Relaxed structures from a DFT study of C on As's site at the Ga core of the Lomer edge dislocation in GaAs (F-43m)

They can include metastable forms and reference structures, such as a clean host or a free molecule. Learned potentials proposed many of the starting structures, and made any amorphous part.

The defect in the dipole's cell (As279CGa280, charge -1), relaxed in r2SCAN:
560
Lattice="19.9079 -20.1493 -2.0116 19.9108 20.1493 1.9971 0 0 16.0337" pbc="T T T"
Ga 19.989 -17.998 -0.007
As 22.099 -16.571 -0.008
As 18.097 -16.515 -0.008
Ga 20.443 -12.251 -0.008
Ga 24.435 -12.288 -0.009
Ga 16.546 -12.143 -0.006
Ga 12.631 -11.98 -0.005
As 26.514 -10.889 -0.01
As 18.533 -10.756 -0.006
As 22.454 -10.813 -0.009
As 10.615 -10.676 -0.004
As 14.638 -10.68 -0.006
Ga 8.635 -6.672 -0.003
Ga 12.596 -6.671 -0.005
Ga 16.492 -6.561 -0.005
Ga 20.356 -6.469 -0.007
Ga 24.371 -6.47 -0.01
Ga 28.465 -6.384 -0.011
Ga 32.586 -6.384 -0.012
As 10.615 -5.358 -0.003
As 6.731 -5.22 -0.003
As 14.5 -5.22 -0.005
As 18.342 -5.027 -0.005
As 22.309 -5.024 -0.008
As 26.351 -4.976 -0.01
As 34.699 -4.977 -0.012
As 30.525 -4.858 -0.011
Ga 9.402 -1.226 -0.007
Ga 11.829 -1.227 -0.007
Ga 5.63 -0.767 0.026
Ga 15.6 -0.767 0.021
Ga 1.576 -0.731 0.001
Ga 19.656 -0.731 -0.006
Ga 23.708 -0.695 -0.008
Ga 37.343 -0.695 -0.013
Ga 27.809 -0.622 -0.01
Ga 33.242 -0.621 -0.012
As 7.854 0.621 0.076
As 13.375 0.622 0.072
As 19.579 -19.4 1.996
Ga 18.3 -15.096 1.996
Ga 22.274 -15.142 1.993
As 20.338 -13.677 1.995
As 24.359 -13.745 1.992
As 16.48 -13.523 1.998
Ga 18.528 -9.361 1.997
Ga 22.451 -9.367 1.995
Ga 26.499 -9.403 1.993
Ga 10.615 -9.331 2
Ga 14.625 -9.333 1.998
As 8.607 -8.016 2.001
As 12.623 -8.016 1.999
As 16.576 -7.933 1.998
As 20.466 -7.896 1.996
As 24.462 -7.931 1.995
As 28.511 -7.882 1.992
Ga 10.616 -4.021 2
Ga 6.855 -3.856 2.001
Ga 14.377 -3.856 1.999
Ga 18.135 -3.608 1.997
Ga 22.113 -3.591 1.996
Ga 26.211 -3.52 1.994
Ga 34.84 -3.521 1.992
Ga 30.526 -3.364 1.993
As 8.796 -2.503 2
As 12.436 -2.504 2.001
As 5.149 -2.189 2.003
As 16.082 -2.188 1.998
As 20.028 -2.138 1.997
As 24.045 -2.115 1.995
As 37.005 -2.115 1.991
As 28.216 -2.025 1.994
As 32.835 -2.025 1.992
Ga 4.154 2.118 2.004
Ga 8.658 2.13 2.001
Ga 12.571 2.132 1.996
Ga 17.078 2.117 1.997
Ga 21.151 2.151 1.996
Ga 25.112 2.206 1.996
Ga 35.941 2.207 1.99
Ga 28.789 2.679 1.994
Ga 32.263 2.679 1.992
C 10.614 3.212 1.999
As 6.391 3.439 2.002
As 14.84 3.438 1.998
As 19.041 3.578 1.997
As 23.044 3.633 1.996
As 26.762 3.927 1.994
As 34.289 3.928 1.992
As 30.526 4.273 1.993
Ga 8.593 7.69 2.001
Ga 12.641 7.689 1.999
Ga 16.706 7.861 1.998
Ga 20.699 7.898 1.997
Ga 24.595 8.006 1.995
Ga 28.51 8.169 1.994
As 10.617 9.224 2
As 14.627 9.26 1.999
As 18.687 9.336 1.998
As 22.609 9.394 1.996
As 26.503 9.468 1.995
Ga 24.65 13.588 1.995
Ga 16.772 13.679 1.999
Ga 20.785 13.68 1.998
As 18.832 15.125 1.998
As 22.799 15.122 1.998
Ga 10.615 4.402 3.712
As 7.854 0.622 3.927
As 13.376 0.623 3.922
Ga 19.966 -18 4.001
As 22.059 -16.567 3.998
As 18.082 -16.513 4
Ga 20.444 -12.252 3.999
Ga 24.438 -12.291 3.993
Ga 16.547 -12.143 4.002
Ga 12.631 -11.98 4.003
As 26.526 -10.906 3.987
As 18.534 -10.756 4.001
As 22.457 -10.815 3.998
As 10.615 -10.676 4.004
As 14.639 -10.68 4.002
Ga 8.635 -6.672 4.005
Ga 12.596 -6.671 4.003
Ga 16.492 -6.561 4.002
Ga 20.356 -6.47 4
Ga 24.371 -6.471 3.998
Ga 28.466 -6.385 3.995
Ga 32.585 -6.386 3.994
As 10.615 -5.358 4.003
As 6.731 -5.22 4.005
As 14.5 -5.22 4.003
As 18.343 -5.027 3.999
As 22.309 -5.025 4
As 26.352 -4.977 3.998
As 34.698 -4.978 3.996
As 30.525 -4.858 3.997
Ga 9.403 -1.226 4.007
Ga 11.83 -1.226 4.008
Ga 5.632 -0.767 3.981
Ga 15.598 -0.766 3.976
Ga 1.576 -0.731 4.007
Ga 19.656 -0.731 3.999
Ga 23.708 -0.696 3.999
Ga 37.343 -0.695 3.995
Ga 27.81 -0.622 3.998
Ga 33.242 -0.621 3.996
As 3.72 0.711 4.002
As 17.511 0.711 3.994
As 21.561 0.749 3.999
As 25.609 0.816 3.999
As 35.443 0.817 3.994
As 29.281 1.34 3.998
As 31.771 1.34 3.997
Ga 6.429 4.909 3.979
Ga 14.803 4.908 3.975
Ga 18.867 5.007 3.998
Ga 22.841 5.052 4
Ga 26.676 5.303 3.998
Ga 34.376 5.303 3.996
Ga 30.526 5.575 3.997
As 8.624 6.155 3.969
As 12.607 6.154 3.967
As 16.781 6.404 3.999
As 20.803 6.472 4
As 24.66 6.626 3.998
As 28.515 6.833 3.998
As 32.537 6.833 3.996
Ga 10.617 10.731 3.996
Ga 14.643 10.745 4.002
Ga 18.691 10.782 4.002
Ga 22.614 10.789 4
Ga 26.516 10.816 3.999
As 16.679 12.217 4.003
As 24.566 12.217 3.999
As 12.63 12.267 4.003
As 20.675 12.253 4.001
Ga 23.007 16.541 4.001
Ga 19.029 16.558 4.002
As 21.113 18.011 4.001
As 10.616 3.101 5.935
As 19.564 -19.403 6.005
Ga 18.296 -15.096 6.005
Ga 22.265 -15.143 6.003
As 20.333 -13.674 6.004
As 24.353 -13.742 6.001
As 16.478 -13.521 6.007
Ga 18.529 -9.361 6.005
Ga 22.453 -9.369 6.002
Ga 26.505 -9.412 5.994
Ga 10.615 -9.331 6.008
Ga 14.626 -9.333 6.006
As 8.606 -8.017 6.009
As 12.624 -8.016 6.007
As 16.577 -7.933 6.006
As 20.468 -7.897 6.003
As 24.466 -7.937 6
As 28.512 -7.884 5.999
Ga 10.616 -4.019 6.004
Ga 6.849 -3.857 6.009
Ga 14.383 -3.856 6.008
Ga 18.134 -3.605 5.998
Ga 22.116 -3.593 6.003
Ga 26.213 -3.522 6.002
Ga 34.838 -3.522 6
Ga 30.526 -3.366 6.001
As 8.791 -2.503 6.007
As 12.44 -2.505 6.007
As 5.149 -2.184 5.989
As 16.082 -2.183 5.984
As 20.032 -2.14 6.002
As 24.047 -2.117 6.003
As 37.003 -2.117 5.998
As 28.217 -2.026 6.002
As 32.834 -2.026 6
Ga 8.223 1.9 5.991
Ga 13.01 1.9 5.987
Ga 4.085 2.109 6.01
Ga 17.148 2.109 6.003
Ga 21.175 2.149 6.004
Ga 25.12 2.205 6.004
Ga 35.932 2.206 5.999
Ga 28.791 2.679 6.002
Ga 32.261 2.679 6.001
As 6.267 3.465 5.997
As 14.965 3.465 5.993
As 19.081 3.583 6.004
As 23.058 3.635 6.004
As 26.767 3.929 6.002
As 34.285 3.929 6
As 30.526 4.274 6.002
Ga 8.621 7.671 5.975
Ga 12.612 7.671 5.974
Ga 16.702 7.858 6
Ga 20.697 7.897 6.003
Ga 24.594 8.005 6.003
Ga 28.51 8.169 6.002
As 10.616 9.227 5.999
As 14.614 9.242 5.996
As 18.684 9.333 6.005
As 22.607 9.393 6.003
As 26.502 9.468 6.003
Ga 24.65 13.588 6.003
Ga 16.771 13.678 6.007
Ga 20.785 13.679 6.005
As 18.832 15.124 6.006
As 22.799 15.122 6.003
Ga 19.958 -18.002 8.01
As 22.051 -16.566 8.009
As 18.078 -16.513 8.009
Ga 20.442 -12.251 8.009
Ga 24.434 -12.291 8.008
Ga 16.546 -12.142 8.011
Ga 12.631 -11.979 8.012
As 26.515 -10.894 8.006
As 18.533 -10.755 8.011
As 22.455 -10.814 8.008
As 10.615 -10.674 8.013
As 14.638 -10.679 8.012
Ga 8.634 -6.671 8.012
Ga 12.597 -6.671 8.01
Ga 16.495 -6.561 8.01
Ga 20.358 -6.47 8.006
Ga 24.376 -6.477 8.006
Ga 28.467 -6.388 8.005
Ga 32.584 -6.389 8.004
As 10.615 -5.357 8.009
As 6.728 -5.221 8.012
As 14.502 -5.221 8.011
As 18.345 -5.026 8.004
As 22.314 -5.028 8.007
As 26.354 -4.979 8.006
As 34.696 -4.98 8.004
As 30.525 -4.861 8.005
Ga 9.399 -1.234 8.014
Ga 11.833 -1.235 8.014
Ga 5.568 -0.815 8.011
Ga 15.663 -0.814 8.006
Ga 1.556 -0.736 8.016
Ga 19.676 -0.736 8.009
Ga 23.718 -0.698 8.008
Ga 37.333 -0.697 8.003
Ga 27.813 -0.623 8.006
Ga 33.238 -0.623 8.004
As 7.757 0.536 8.008
As 13.474 0.537 8.004
As 3.689 0.7 8.013
As 17.542 0.701 8.005
As 21.576 0.746 8.008
As 25.616 0.816 8.008
As 35.436 0.817 8.002
As 29.281 1.34 8.006
As 31.77 1.34 8.005
Ga 10.616 4.621 7.972
Ga 6.408 4.897 8.005
Ga 14.825 4.897 8.001
Ga 18.876 5.006 8.008
Ga 22.845 5.052 8.009
Ga 26.678 5.303 8.007
Ga 34.374 5.304 8.004
Ga 30.526 5.576 8.006
As 8.585 6.203 8.006
As 12.648 6.202 8.005
As 16.788 6.407 8.008
As 20.808 6.474 8.009
As 24.662 6.628 8.007
As 28.515 6.834 8.007
As 32.536 6.835 8.005
Ga 10.617 10.731 8.006
Ga 14.637 10.736 8.003
Ga 18.689 10.779 8.009
Ga 22.612 10.789 8.007
Ga 26.515 10.816 8.007
As 16.675 12.212 8.008
As 24.564 12.217 8.007
As 12.63 12.265 8.009
As 20.673 12.251 8.008
Ga 23.008 16.544 8.002
Ga 19.026 16.557 8.01
As 21.11 18.009 8.007
As 19.564 -19.403 10.015
Ga 18.296 -15.096 10.014
Ga 22.265 -15.143 10.014
As 20.333 -13.675 10.014
As 24.353 -13.741 10.014
As 16.478 -13.521 10.016
Ga 18.529 -9.36 10.015
Ga 22.452 -9.367 10.013
Ga 26.505 -9.412 10.019
Ga 10.615 -9.33 10.017
Ga 14.626 -9.331 10.016
As 8.607 -8.014 10.018
As 12.623 -8.013 10.016
As 16.578 -7.931 10.016
As 20.466 -7.894 10.014
As 24.466 -7.936 10.014
As 28.512 -7.884 10.013
Ga 10.615 -4.03 10.017
Ga 6.847 -3.86 10.018
Ga 14.385 -3.859 10.016
Ga 18.149 -3.618 10.013
Ga 22.121 -3.595 10.011
Ga 26.215 -3.523 10.01
Ga 34.836 -3.523 10.008
Ga 30.526 -3.366 10.01
As 8.794 -2.511 10.017
As 12.437 -2.513 10.017
As 5.127 -2.206 10.019
As 16.103 -2.205 10.014
As 20.04 -2.144 10.013
As 24.052 -2.118 10.012
As 36.998 -2.118 10.007
As 28.219 -2.026 10.01
As 32.832 -2.026 10.009
Ga 8.19 1.907 10.018
Ga 13.041 1.908 10.015
Ga 4.064 2.098 10.021
Ga 17.168 2.098 10.013
Ga 21.182 2.147 10.013
Ga 25.123 2.205 10.013
Ga 35.929 2.206 10.007
Ga 28.791 2.679 10.01
Ga 32.26 2.679 10.009
As 10.616 3.108 10.017
As 6.246 3.467 10.019
As 14.986 3.466 10.015
As 19.09 3.583 10.014
As 23.063 3.636 10.013
As 26.768 3.929 10.011
As 34.283 3.93 10.009
As 30.526 4.275 10.01
Ga 8.605 7.702 10.017
Ga 12.629 7.702 10.016
Ga 16.707 7.857 10.015
Ga 20.7 7.898 10.014
Ga 24.595 8.006 10.012
Ga 28.51 8.17 10.011
As 10.617 9.234 10.017
As 14.626 9.255 10.016
As 18.686 9.335 10.015
As 22.609 9.395 10.012
As 26.503 9.47 10.012
Ga 24.647 13.588 10.011
Ga 16.767 13.672 10.015
Ga 20.783 13.679 10.011
As 18.828 15.121 10.013
As 22.796 15.123 10.007
Ga 19.966 -18 12.018
As 22.059 -16.567 12.019
As 18.082 -16.514 12.018
Ga 20.444 -12.252 12.019
Ga 24.438 -12.29 12.021
Ga 16.547 -12.143 12.02
Ga 12.631 -11.979 12.021
As 26.527 -10.906 12.026
As 18.534 -10.756 12.019
As 22.457 -10.814 12.017
As 10.615 -10.675 12.021
As 14.639 -10.679 12.02
Ga 8.634 -6.671 12.024
Ga 12.596 -6.67 12.022
Ga 16.494 -6.561 12.02
Ga 20.357 -6.469 12.019
Ga 24.372 -6.471 12.016
Ga 28.466 -6.385 12.017
Ga 32.584 -6.386 12.016
As 10.615 -5.357 12.025
As 6.729 -5.22 12.023
As 14.502 -5.22 12.021
As 18.344 -5.025 12.024
As 22.311 -5.025 12.017
As 26.353 -4.978 12.015
As 34.698 -4.978 12.013
As 30.525 -4.859 12.014
Ga 9.399 -1.235 12.02
Ga 11.832 -1.235 12.02
Ga 5.568 -0.815 12.027
Ga 15.663 -0.815 12.023
Ga 1.555 -0.737 12.025
Ga 19.676 -0.736 12.018
Ga 23.717 -0.698 12.016
Ga 37.334 -0.697 12.011
Ga 27.813 -0.623 12.015
Ga 33.238 -0.623 12.013
As 7.756 0.536 12.029
As 13.474 0.537 12.026
As 3.689 0.7 12.028
As 17.542 0.7 12.021
As 21.576 0.746 12.017
As 25.616 0.815 12.017
As 35.436 0.817 12.011
As 29.281 1.34 12.015
As 31.77 1.34 12.013
Ga 6.408 4.897 12.033
Ga 14.825 4.897 12.029
Ga 18.876 5.006 12.02
Ga 22.845 5.052 12.018
Ga 26.678 5.303 12.016
Ga 34.374 5.304 12.013
Ga 30.526 5.575 12.014
As 8.585 6.203 12.028
As 12.648 6.203 12.027
As 16.788 6.407 12.022
As 20.808 6.474 12.018
As 24.662 6.628 12.016
As 28.515 6.834 12.015
As 32.536 6.834 12.013
Ga 10.617 10.731 12.027
Ga 14.637 10.737 12.028
Ga 18.69 10.781 12.02
Ga 22.612 10.789 12.017
Ga 26.516 10.818 12.016
As 16.675 12.212 12.023
As 24.564 12.218 12.016
As 12.63 12.265 12.023
As 20.675 12.254 12.018
Ga 22.993 16.53 12.017
Ga 19.021 16.555 12.018
As 21.102 18.005 12.017
Ga 10.616 4.622 12.062
As 19.579 -19.4 14.024
Ga 18.3 -15.096 14.022
Ga 22.274 -15.142 14.024
As 20.338 -13.677 14.023
As 24.359 -13.744 14.023
As 16.48 -13.522 14.024
Ga 18.529 -9.36 14.023
Ga 22.451 -9.366 14.021
Ga 26.499 -9.403 14.021
Ga 10.615 -9.331 14.026
Ga 14.626 -9.332 14.024
As 8.606 -8.016 14.027
As 12.623 -8.016 14.025
As 16.577 -7.932 14.024
As 20.466 -7.896 14.022
As 24.462 -7.931 14.02
As 28.512 -7.882 14.02
Ga 10.616 -4.019 14.03
Ga 6.849 -3.857 14.026
Ga 14.383 -3.857 14.025
Ga 18.133 -3.605 14.029
Ga 22.115 -3.592 14.022
Ga 26.212 -3.521 14.02
Ga 34.839 -3.521 14.018
Ga 30.526 -3.364 14.019
As 8.791 -2.503 14.027
As 12.44 -2.504 14.027
As 16.082 -2.183 14.045
As 20.031 -2.14 14.025
As 24.047 -2.116 14.021
As 37.003 -2.116 14.017
As 28.217 -2.025 14.02
As 32.834 -2.025 14.018
Ga 8.223 1.9 14.045
Ga 13.009 1.901 14.041
Ga 4.085 2.109 14.031
Ga 17.148 2.109 14.024
Ga 21.175 2.148 14.021
Ga 25.12 2.205 14.021
Ga 35.932 2.206 14.016
Ga 28.791 2.678 14.019
Ga 32.261 2.678 14.018
As 6.267 3.466 14.04
As 14.965 3.466 14.037
As 19.081 3.583 14.024
As 23.058 3.635 14.022
As 26.767 3.928 14.02
As 34.285 3.929 14.017
As 30.526 4.274 14.018
Ga 16.703 7.858 14.029
Ga 20.698 7.897 14.024
Ga 24.594 8.006 14.021
Ga 28.51 8.169 14.02
As 10.617 9.228 14.034
As 14.614 9.243 14.035
As 18.684 9.334 14.024
As 22.607 9.394 14.021
As 26.502 9.469 14.02
Ga 24.648 13.588 14.021
Ga 16.771 13.678 14.024
Ga 20.785 13.68 14.025
As 18.83 15.124 14.023
As 22.797 15.123 14.027
As 5.149 -2.184 14.05
As 10.616 3.102 14.098
Ga 8.622 7.672 14.058
Ga 12.612 7.671 14.058
As 3.72 0.711 16.04
As 17.511 0.712 16.032
As 21.561 0.749 16.027
As 25.609 0.816 16.026
As 35.443 0.818 16.02
As 29.281 1.339 16.023
As 31.771 1.34 16.022
Ga 18.867 5.007 16.029
Ga 22.841 5.052 16.026
Ga 26.676 5.303 16.024
Ga 34.376 5.303 16.021
Ga 30.526 5.575 16.023
As 16.781 6.404 16.031
As 20.803 6.472 16.028
As 24.66 6.626 16.025
As 28.515 6.833 16.024
As 32.537 6.833 16.022
Ga 10.617 10.731 16.038
Ga 14.643 10.746 16.03
Ga 18.691 10.782 16.028
Ga 22.613 10.789 16.026
Ga 26.516 10.816 16.025
As 16.679 12.218 16.028
As 24.565 12.217 16.025
As 12.63 12.267 16.03
As 20.675 12.253 16.027
Ga 23.009 16.544 16.033
Ga 19.027 16.558 16.028
As 21.111 18.009 16.029
Ga 6.428 4.909 16.058
Ga 14.803 4.908 16.055
As 8.623 6.157 16.065
As 12.607 6.154 16.065
Ga 10.613 4.406 16.32
